Relaxed surfaces of MgScHfTiO6 (R3)

Miller indices refer to the conventional cell with roughly a = 5.3 Å, c = 14.0 Å. A slab's termination, or an adsorbate's site, needn't be the most stable one. Unless it was free, the lattice is the bulk crystal's, which may come from another functional.

A (0001) slab (6 Hf, 6 Mg, 36 O, 6 Sc and 6 Ti atoms), relaxed in r2SCAN with the first 20 atoms held:
60
Lattice="5.2347 0 0 -0.0169 9.1487 0 0 0 28.5076" pbc="T T F"
Mg 0.127 2.931 12.213
Mg 2.736 7.506 12.213
O 4.607 1.255 13.088
O 1.986 3.045 13.053
O 4.318 4.445 13.128
O 1.981 5.829 13.088
O 4.595 7.619 13.053
O 1.693 9.02 13.128
Hf 2.779 1.421 13.95
Hf 0.153 5.995 13.95
Ti 2.775 4.395 14.513
Ti 0.15 8.97 14.513
O 1.251 1.312 15.427
O 3.57 2.745 15.433
O 1.055 4.547 15.371
O 3.86 5.887 15.427
O 0.944 7.319 15.433
O 3.664 9.121 15.371
Sc 0.19 2.869 16.295
Sc 2.799 7.444 16.295
Mg 2.731 4.475 8.045
Mg 0.105 9.049 8.045
O 4.339 1.448 8.435
O 1.908 2.812 8.404
O 4.588 4.556 8.362
O 1.713 6.023 8.435
O 4.517 7.386 8.404
O 1.962 9.131 8.362
Hf 0.124 2.963 9.277
Hf 2.733 7.538 9.277
Ti 2.74 1.398 9.61
Ti 0.114 5.972 9.61
O 1.039 1.527 10.653
O 3.752 2.876 10.689
O 0.879 4.374 10.697
O 3.648 6.101 10.653
O 1.127 7.45 10.689
O 3.488 8.949 10.697
Sc 2.743 4.457 11.587
Sc 0.117 9.031 11.587
Mg 2.821 1.348 16.929
Mg 0.195 5.922 16.929
O 4.695 1.438 17.777
O 1.793 2.893 17.841
O 4.641 4.247 17.808
O 2.069 6.013 17.777
O 4.402 7.468 17.841
O 2.016 8.822 17.808
Hf 2.85 4.418 18.792
Hf 0.225 8.992 18.792
Ti 0.238 2.828 19.156
Ti 2.847 7.403 19.156
O 3.773 2.923 20.046
O 1.147 7.497 20.046
O 1.044 1.277 20.128
O 1.203 4.298 20.109
O 3.653 5.851 20.128
O 3.811 8.872 20.109
Sc 2.886 1.308 20.755
Sc 0.26 5.883 20.755

A (01-12) slab (6 Hf, 6 Mg, 36 O, 6 Sc and 6 Ti atoms), relaxed in r2SCAN with the first 20 atoms held:
60
Lattice="5.5851 0 0 0.2059 10.5468 0 0 0 24.9985" pbc="T T F"
O 4.086 0.828 11.331
O 1.331 1.909 11.338
O 4.189 6.101 11.331
O 1.434 7.183 11.338
Sc 2.105 0.015 11.682
Hf 4.943 2.615 11.711
Sc 2.208 5.289 11.682
Hf 5.046 7.888 11.711
O 3.431 3.699 12.516
O 0.558 4.296 12.524
O 3.534 8.972 12.516
O 0.66 9.57 12.524
Ti 4.575 0.04 13.259
Mg 1.872 2.65 13.303
Ti 4.678 5.313 13.259
Mg 1.975 7.924 13.303
O 5.459 1.85 13.641
O 5.562 7.123 13.641
O 2.69 0.802 13.667
O 2.793 6.075 13.667
O 0.939 3.437 7.51
O 3.761 4.448 7.468
O 1.042 8.71 7.51
O 3.864 9.721 7.468
Sc 4.636 2.748 7.947
Sc 4.738 8.021 7.947
Hf 1.942 5.071 7.999
Hf 2.045 10.344 7.999
O 0.256 1.014 8.563
O 2.993 1.576 8.574
O 0.359 6.288 8.563
O 3.096 6.849 8.574
Ti 1.467 2.558 9.367
Ti 1.57 7.832 9.367
Mg 4.316 0.05 9.452
Mg 4.419 5.323 9.452
O 5.13 3.426 9.819
O 2.341 4.43 9.824
O 5.233 8.699 9.819
O 2.444 9.704 9.824
O 1.772 3.448 15.148
O 4.568 4.562 15.089
O 1.875 8.721 15.148
O 4.671 9.836 15.089
Hf 2.458 0.055 15.585
Sc 5.235 2.648 15.575
Hf 2.56 5.329 15.585
Sc 5.338 7.921 15.575
O 0.916 1.083 16.382
O 3.661 1.608 16.441
O 1.019 6.356 16.382
O 3.764 6.881 16.441
Ti 2.097 2.872 17.027
Mg 5.046 5.21 17.032
Ti 2.2 8.146 17.027
Mg 5.149 10.483 17.032
O 3.192 4.369 17.329
O 3.295 9.642 17.329
O 0.408 3.501 17.392
O 0.511 8.775 17.392

A (10-14) slab (8 Hf, 8 Mg, 48 O, 8 Sc and 8 Ti atoms), relaxed in r2SCAN with the first 36 atoms held:
80
Lattice="9.2715 0 0 3.2499 8.6409 0 0 0 26.264" pbc="T T F"
O 5.863 1.681 11.202
O 9.999 2.658 11.174
O 2.852 6.002 11.202
O 6.989 6.979 11.174
Mg 7.851 2.094 11.509
Ti 1.763 4.258 11.473
Mg 4.841 6.415 11.509
Ti 8.024 8.578 11.473
Sc 1.388 0.82 11.949
Hf 4.476 3.002 11.946
Sc 7.648 5.14 11.949
Hf 10.737 7.322 11.946
O 8.566 0.361 12.305
O 3.392 1.209 12.316
O 5.555 4.681 12.305
O 9.653 5.529 12.316
O 7.845 3.333 13.134
O 2.861 3.756 13.13
O 4.834 7.653 13.134
O 9.121 8.076 13.13
O 1.048 1.529 14.019
O 5.184 2.506 13.991
O 7.308 5.85 14.019
O 11.445 6.827 13.991
Mg 3.036 1.942 14.326
Ti 6.219 4.106 14.29
Mg 9.297 6.263 14.326
Ti 3.209 8.427 14.29
Sc 5.844 0.668 14.766
Hf 8.933 2.85 14.764
Sc 2.833 4.988 14.766
Hf 5.922 7.171 14.764
O 3.751 0.209 15.122
O 7.849 1.057 15.133
O 10.011 4.529 15.122
O 4.838 5.377 15.133
O 8.048 3.542 7.682
O 5.037 7.863 7.682
O 1.512 1.874 8.423
O 5.307 2.751 8.412
O 7.773 6.195 8.423
O 11.568 7.072 8.412
Ti 6.633 4.22 8.63
Ti 3.622 8.54 8.63
Mg 3.391 2.139 8.86
Mg 9.652 6.459 8.86
Hf 9.352 3.024 9.073
Hf 6.341 7.345 9.073
Sc 6.196 1.174 9.233
Sc 3.185 5.494 9.233
O 4.19 0.43 9.429
O 10.451 4.751 9.429
O 8.236 1.253 9.467
O 5.225 5.573 9.467
O 3.38 3.511 10.341
O 7.681 3.883 10.345
O 9.641 7.832 10.341
O 4.67 8.203 10.345
O 3.018 3.19 15.945
O 7.312 3.606 15.947
O 9.278 7.51 15.945
O 4.301 7.927 15.947
O 5.447 1.383 16.841
O 9.595 2.381 16.835
O 2.436 5.703 16.841
O 6.585 6.701 16.835
Mg 7.455 1.74 17.138
Mg 4.444 6.06 17.138
Ti 10.588 3.999 17.21
Ti 7.577 8.32 17.21
Sc 0.955 0.468 17.529
Sc 7.215 4.788 17.529
Hf 4.043 2.762 17.565
Hf 10.304 7.083 17.565
O 8.221 0.034 17.86
O 3.044 0.83 17.879
O 5.21 4.354 17.86
O 9.304 5.15 17.879
O 2.388 3.427 18.516
O 8.648 7.748 18.516

A (10-17) slab (6 Hf, 6 Mg, 36 O, 6 Sc and 6 Ti atoms, net moment 0.5 μB), relaxed in r2SCAN with the first 24 atoms held:
60
Lattice="5.2347 0 0 -2.7079 11.7234 0 0 0 26.8777" pbc="T T F"
O 0.973 6.501 11.433
Mg 2.736 2.945 11.569
Sc 0.108 4.594 11.605
O 1.981 1.058 11.697
O -1.457 7.705 12.023
O 4.595 2.711 12.384
Ti 0.067 10.896 12.425
Hf 0.153 0.864 12.553
O 0.862 9.015 12.605
O 1.693 3.963 13.016
O -1.653 10.69 13.272
Mg 0.11 7.133 13.408
Sc 2.717 8.782 13.444
O -0.645 5.246 13.536
O 3.86 0.17 13.861
O 1.969 6.9 14.223
Ti 0.15 3.361 14.264
O 0.944 1.48 14.443
Hf 2.762 5.052 14.392
O -0.933 8.152 14.855
O 3.664 3.155 15.11
Mg -2.516 11.322 15.247
Sc 2.799 1.247 15.282
O 1.964 9.435 15.375
O 1.631 2.841 7.663
O -0.668 4.192 8.037
Mg 0.109 5.907 8.364
O 1.979 5.853 8.689
Ti 0.267 2.403 8.773
Hf 2.774 4.009 8.813
O 0.737 0.491 9.043
O -0.865 7.242 9.33
O 3.639 2.184 9.608
Sc 2.571 0.494 9.852
O 1.93 8.647 9.9
Mg 2.726 10.432 9.935
O 1.142 3.407 10.217
Ti 2.728 6.753 10.37
O -0.62 10.236 10.464
O 3.499 4.785 10.721
Hf 0.13 8.328 10.705
O 1.593 11.502 11.197
O 1.252 4.344 15.721
Ti 2.74 7.557 16.093
O -0.612 11.117 16.12
O 3.541 5.645 16.347
Hf 0.127 9.178 16.319
O 4.445 0.744 16.641
O 1.023 7.306 16.894
Mg 2.931 3.735 17.036
Sc 0.196 5.408 17.035
O 2.081 1.908 17.245
O -1.498 8.602 17.498
O -0.491 3.611 17.896
Ti 2.878 0.147 18.048
Hf 0.161 1.74 18.043
O 0.902 10.105 18.095
Sc 2.808 9.879 18.691
O -1.511 11.693 18.823
O 3.931 0.996 19.21
